Relaxed surfaces of HfZr2N3 (Immm)

Miller indices refer to the conventional cell with roughly a = 3.2 Å, b = 4.6 Å, c = 9.7 Å. A slab's termination, or an adsorbate's site, needn't be the most stable one. Unless it was free, the lattice is the bulk crystal's, which may come from another functional.

A (103) slab (5 Hf, 15 N and 10 Zr atoms), relaxed in r2SCAN:
30
Lattice="4.5629 0 0 -2.2814 6.8532 0 0 0 24.2178" pbc="T T F"
N 0 2.247 7.423
N 2.281 4.608 7.521
N 0 6.828 7.462
Hf 0 0.015 7.662
Zr 2.281 2.262 7.663
Zr 0 4.549 7.652
Zr 2.281 0.04 9.825
Zr 0 2.277 9.8
N 0 4.585 9.833
Hf 2.281 4.55 9.821
N 2.281 6.801 9.798
N 2.281 2.334 9.882
Zr 0 0.007 12.104
N 2.281 0.05 12.146
N 0 2.301 12.109
Hf 2.281 2.301 12.109
Zr 0 4.594 12.114
N 2.281 4.552 12.071
N 2.281 2.268 14.335
N 0 0.017 14.385
Hf 2.281 0.051 14.397
Zr 0 2.324 14.417
Zr 2.281 4.562 14.393
N 0 4.654 14.419
Zr 0 0.052 16.566
Zr 2.281 2.34 16.555
Hf 0 4.587 16.556
N 0 6.847 16.696
N 0 2.354 16.795
N 2.281 4.627 16.756

A (010) slab (5 Hf, 15 N and 10 Zr atoms), relaxed in r2SCAN:
30
Lattice="3.2248 0 0 0 9.7093 0 0 0 24.1258" pbc="T T F"
N 1.612 1.563 7.412
N 1.612 8.147 7.412
N 1.612 4.855 7.468
Hf 0 0 7.636
Zr 0 3.22 7.609
Zr 0 6.489 7.609
N 0 0 9.793
Zr 1.612 1.644 9.77
N 0 3.293 9.793
Hf 1.612 4.855 9.773
N 0 6.416 9.793
Zr 1.612 8.065 9.77
Hf 0 0 12.063
N 1.612 1.56 12.063
Zr 0 3.22 12.063
N 1.612 4.855 12.063
Zr 0 6.49 12.063
N 1.612 8.149 12.063
N 0 0 14.333
N 0 3.293 14.332
N 0 6.416 14.332
Zr 1.612 1.644 14.356
Hf 1.612 4.855 14.353
Zr 1.612 8.065 14.356
Hf 0 0 16.489
Zr 0 3.22 16.517
Zr 0 6.489 16.517
N 1.612 1.563 16.714
N 1.612 4.855 16.658
N 1.612 8.147 16.714

A (105) slab (7 Hf, 21 N and 14 Zr atoms), relaxed in r2SCAN:
42
Lattice="4.5629 0 0 -2.2814 9.4108 0 0 0 26.1208" pbc="T T F"
Zr 0 1.878 7.64
N 2.282 1.877 7.55
N 0 3.926 8.02
Hf 2.282 3.944 8.243
N 2.282 6.121 8.513
Zr 0.001 6.066 8.773
Zr 2.282 8.189 9.244
N 0.001 8.288 9.227
Hf 2.282 1.014 9.58
N 0 1.109 9.64
N 2.282 3.284 10.25
Zr 0 3.353 10.326
N 0.001 5.599 10.928
Zr 2.282 5.568 10.861
Hf 0 7.79 11.438
N 2.282 7.79 11.416
N 2.281 0.549 11.909
Zr 0 0.6 11.862
Zr 2.281 2.776 12.461
N 0 2.81 12.554
Hf 0 5.009 13.06
N 2.281 5.009 13.06
N 0 7.207 13.566
Zr 2.282 7.241 13.66
N 0 0.058 14.211
Zr 2.281 0.006 14.259
Hf 0 2.227 14.682
N 2.281 2.227 14.705
N -0.001 4.418 15.193
Zr 2.281 4.449 15.26
Zr 0 6.664 15.794
N 2.281 6.734 15.87
N 0 8.908 16.481
Hf 2.281 9.004 16.541
N -0.001 1.729 16.894
Zr 2.281 1.828 16.876
Zr -0.001 3.951 17.347
N 2.281 3.897 17.608
Hf 2.281 6.073 17.877
N 0 6.091 18.101
Zr 0 8.14 18.481
N 2.281 8.14 18.57

A (107) slab (8 Hf, 24 N and 16 Zr atoms), relaxed in r2SCAN:
48
Lattice="4.5629 0 0 -2.2814 12.2865 0 0 0 25.6509" pbc="T T F"
N 2.282 1.52 7.594
Zr 0 1.523 7.686
N 0.001 3.496 8.349
Hf 2.282 3.448 8.56
Zr 2.282 10.592 8.886
N 0 10.661 8.874
N 2.282 5.55 9.162
Zr 0.001 5.493 9.344
Hf 2.282 0.399 9.504
N 0 0.39 9.565
Zr 2.282 7.565 10.07
N 0 7.588 10.178
Zr 0 2.525 10.51
N 2.282 2.558 10.488
Hf 0 9.691 10.791
N 2.282 9.776 10.883
N 0 4.712 11.349
Zr 2.282 4.706 11.409
N 0.001 11.843 11.712
Zr 2.282 11.903 11.72
N 2.282 6.858 12.134
Hf 0 6.807 12.263
N 0 1.705 12.7
Zr 2.281 1.694 12.651
N 0 8.93 12.951
Zr 2.282 8.941 13
Hf 0 3.828 13.387
N 2.281 3.777 13.517
Zr 0 11.019 13.931
N 2.281 11.079 13.938
Zr 2.281 5.929 14.242
N 0 5.923 14.302
N 2.281 0.859 14.768
Hf 0 0.944 14.86
Zr 0 8.11 15.141
N 2.281 8.077 15.163
N 0 3.047 15.473
Zr 2.281 3.07 15.581
N 0 10.245 16.085
Hf 2.281 10.236 16.147
Zr -0.001 5.142 16.307
N 2.281 5.085 16.489
Zr 2.281 0.043 16.765
N 2.281 12.26 16.776
Hf 2.281 7.187 17.091
N -0.001 7.139 17.302
Zr 0 9.112 17.964
N 2.281 9.115 18.056

A (107) slab (16 Hf, 48 N and 32 Zr atoms), relaxed in r2SCAN:
96
Lattice="4.5629 0 0 0 24.573 0 0 0 25.1934" pbc="T T F"
N 2.281 0.145 7.576
Hf 0 0.145 7.692
N 2.281 7.367 7.999
N 0 19.612 7.992
Zr 0 7.372 8.077
Zr 2.281 19.599 8.072
N 0 2.116 8.282
N 2.281 14.529 8.328
Zr 2.281 2.113 8.493
Zr 0 14.514 8.483
N 0 9.35 8.73
N 2.281 21.544 8.798
Hf 2.281 9.313 8.929
Hf 0 21.541 8.877
Zr 0 4.129 9.266
N 2.281 4.205 9.283
N 0 16.47 9.26
Zr 2.281 16.462 9.259
Zr 2.281 23.628 9.543
N 0 23.726 9.562
Zr 0 11.346 9.703
N 2.281 11.365 9.657
Hf 2.281 6.268 9.894
Hf 0 18.542 9.932
N 0 6.347 9.99
N 2.281 18.665 10.03
Zr 2.281 13.461 10.282
Zr 0 1.259 10.491
N 2.281 1.29 10.525
N 0 13.583 10.483
N 2.281 8.446 10.858
Zr 0 8.467 10.934
N 0 20.732 10.858
Zr 2.281 20.757 10.955
N 0 3.43 11.285
N 2.281 15.667 11.301
Hf 2.281 3.415 11.416
Hf 0 15.668 11.366
Zr 0 22.937 11.711
N 0 10.646 11.762
Zr 2.281 10.596 11.831
N 2.281 22.921 11.763
N 2.281 5.533 12.06
Zr 0 5.566 12.143
N 0 17.795 12.075
Zr 2.281 17.848 12.138
N 2.281 12.74 12.516
Hf 0 12.751 12.549
Hf 2.281 0.409 12.644
N 0 0.421 12.678
N 0 7.628 13.134
Zr 2.281 7.594 13.051
Zr 0 19.886 13.056
N 2.281 19.939 13.118
N 2.281 2.515 13.432
Zr 0 2.564 13.362
N 0 14.812 13.431
Zr 2.281 14.796 13.483
Hf 0 9.746 13.777
Hf 2.281 22.066 13.827
N 2.281 9.731 13.909
N 0 22.067 13.892
Zr 0 16.977 14.238
N 0 4.715 14.335
Zr 2.281 4.694 14.259
N 2.281 17.001 14.336
N 0 11.87 14.669
Zr 2.281 11.901 14.703
N 2.281 24.151 14.71
Zr 0 24.272 14.912
N 2.281 6.814 15.204
N 0 19.069 15.164
Hf 0 6.892 15.299
Hf 2.281 19.192 15.261
N 0 1.796 15.537
Zr 2.281 1.815 15.49
N 2.281 14.008 15.631
Zr 0 14.105 15.651
N 0 8.956 15.911
Zr 2.281 9.032 15.928
Zr 0 21.271 15.935
N 2.281 21.264 15.933
Hf 0 3.847 16.264
Hf 2.281 16.193 16.317
N 0 16.189 16.395
N 2.281 3.811 16.463
Zr 0 11.047 16.7
Zr 2.281 23.22 16.71
N 2.281 11.044 16.911
N 0 23.204 16.865
Zr 2.281 5.789 17.117
Zr 0 18.135 17.121
N 0 5.794 17.194
N 2.281 18.122 17.202
Hf 2.281 13.016 17.502
N 0 13.016 17.617
